Relaxed surfaces of LaVO4 (I41/a)

Miller indices refer to the conventional cell with roughly a = 5.2 Å, c = 11.8 Å. A slab's termination, or an adsorbate's site, needn't be the most stable one. Unless it was free, the lattice is the bulk crystal's, which may come from another functional.

A (112) slab (8 La, 32 O and 8 V atoms), relaxed in r2SCAN:
48
Lattice="7.0158 0 0 0 7.3525 0 0 0 27.9791" pbc="T T F"
O 6.141 4.126 7.941
O 4.775 6.769 8.101
O 3.512 1.952 8.559
O 2.539 4.668 8.705
V 5.985 5.631 8.684
O 0.314 6.81 8.724
La 5.929 1.595 8.817
V 2.588 3.145 9.403
La 2.737 6.894 9.443
O 1.024 2.481 9.754
O 5.44 5.259 10.234
O 4.709 0.677 10.681
O 3.256 3.283 10.974
O 0.992 0.268 11.47
O 2.964 5.985 11.731
O 0.456 4.913 12.345
V 4.927 0.961 12.354
O 5.969 2.335 12.402
La 1.384 2.62 12.415
La 4.911 4.624 12.421
V 1.447 6.329 12.469
O 3.468 1.406 13.136
O 5.548 6.94 13.164
O 2.9 4.133 13.889
O 1.5 6.896 14.091
O 0.931 2.27 14.843
O 5.868 4.089 14.816
V 2.952 4.7 15.51
La 3.015 1.056 15.564
O 5.447 1.341 15.577
V 6.489 2.715 15.625
O 3.944 6.116 15.635
La 6.504 6.405 15.559
O 1.436 5.044 16.248
O 3.408 3.408 16.509
O 1.144 0.393 17.005
O 6.706 2.999 17.298
O 5.976 5.77 17.745
O 3.376 1.196 18.225
La 1.663 4.135 18.536
V 1.812 0.531 18.576
La 5.487 2.081 19.162
O 4.085 4.218 19.255
V 5.431 5.398 19.295
O 1.861 6.361 19.275
O 0.888 1.724 19.421
O 6.64 4.259 19.878
O 5.275 6.903 20.038

A (101) slab (6 La, 24 O and 6 V atoms), relaxed in r2SCAN:
36
Lattice="5.199 0 0 -2.5995 6.5164 0 0 0 28.7504" pbc="T T F"
O -0.348 1.993 7.835
O -1.705 4.394 8.095
La 1.227 0.183 8.168
O 0.85 5.651 8.613
V 3.876 2.928 8.861
O 2.411 2 9.166
O 0.03 0.388 10.132
V 1.308 5.795 10.218
O -0.595 3.263 10.402
O 1.968 4.411 11.011
O -0.063 6.35 11.095
La 1.312 2.063 11.416
La -1.308 4.758 12.559
O -0.035 0.38 12.837
O 3.27 2.372 12.965
O 0.645 3.429 13.403
V 3.892 0.993 13.791
O -0.019 6.42 13.992
O 2.618 4.833 14.758
V 1.307 3.744 14.96
O 4.554 1.308 15.347
O 1.929 2.365 15.785
O 0.035 4.357 15.914
La -1.292 6.495 16.191
La 3.887 2.674 17.334
O 3.231 0.326 17.739
O 2.662 4.903 17.655
O 0.595 1.474 18.348
V 1.292 5.458 18.532
O -0.03 4.349 18.619
O 2.788 2.737 19.585
V 1.323 1.809 19.89
O 1.75 5.602 20.138
La -1.227 4.554 20.583
O 1.705 0.343 20.655
O 0.348 2.744 20.915

A (001) slab (4 La, 16 O and 4 V atoms), relaxed in r2SCAN:
24
Lattice="5.199 0 0 0 5.199 0 0 0 26.4547" pbc="T T F"
O 0.779 0.123 7.885
O 4.42 2.476 7.885
V 0 1.3 8.807
La 2.599 3.899 8.809
O 3.893 0.52 9.695
O 1.306 2.08 9.695
O 3.904 3.197 10.807
O 1.295 4.602 10.807
La 2.599 1.3 11.723
V 0 3.899 11.712
O 0.66 2.629 12.649
O 4.539 5.17 12.649
O 3.259 2.629 13.806
O 1.94 5.17 13.806
La 0 1.3 14.732
V 2.599 3.899 14.742
O 1.305 3.197 15.648
O 3.894 4.602 15.648
O 1.294 0.52 16.76
O 3.905 2.08 16.76
V 2.599 1.3 17.648
La 0 3.899 17.645
O 3.379 0.123 18.57
O 1.82 2.476 18.57

A (114) slab (10 La, 40 O and 10 V atoms), relaxed in r2SCAN:
60
Lattice="7.3525 0 0 3.6762 9.4744 0 0 0 29.2479" pbc="T T F"
O 7.791 8.175 8.139
V 6.716 8.134 9.425
La 9.962 8.353 9.427
O 5.157 9.053 9.424
O 3.371 1.913 9.53
O 6.399 6.528 9.784
O 6.215 1.244 9.904
O 2.925 6.111 10.151
La 1.218 1.761 10.545
V 4.746 2.118 10.487
O 5.124 3.741 10.477
O 7.897 8.661 10.608
O 2.125 3.795 11.646
V 2.6 5.463 11.676
La 6.257 5.334 11.836
O 10.587 8.547 11.826
O 4.22 1.647 12.09
O 8.587 6.32 12.261
O 6.982 2.934 12.396
O 5.901 7.736 12.439
O 1.486 0.828 12.711
O 3.972 5.577 12.737
V 4.574 8.679 12.895
La 8.239 8.734 12.937
La 2.839 2.657 13.926
V 6.516 2.523 13.976
O 6.06 0.872 14.14
O 6.789 5.692 14.301
O 5.14 3.508 14.362
O 4.118 8.149 14.463
O 3.234 0.305 14.785
O 7.916 2.761 14.947
O 2.212 4.945 14.886
O 8.644 7.582 15.108
La 4.513 5.796 15.321
V 8.189 5.93 15.272
La 10.142 9.194 16.311
V 6.455 9.249 16.353
O 3.38 2.876 16.511
O 5.867 7.625 16.537
O 1.451 0.717 16.809
O 7.723 5.519 16.852
O 6.118 2.134 16.987
O 3.133 6.806 17.158
La 8.448 3.119 17.412
O 7.794 9.381 17.421
V 4.753 2.99 17.572
O 5.227 4.658 17.602
O 10.484 9.267 18.64
La 6.134 6.692 18.702
O 2.228 4.712 18.771
V 2.606 6.335 18.761
O 4.428 2.342 19.097
O 8.49 7.21 19.344
O 0.953 1.925 19.464
O 3.982 6.54 19.718
La 4.743 0.1 19.821
V 0.637 0.32 19.822
O 5.871 8.875 19.824
O 6.914 0.278 21.109
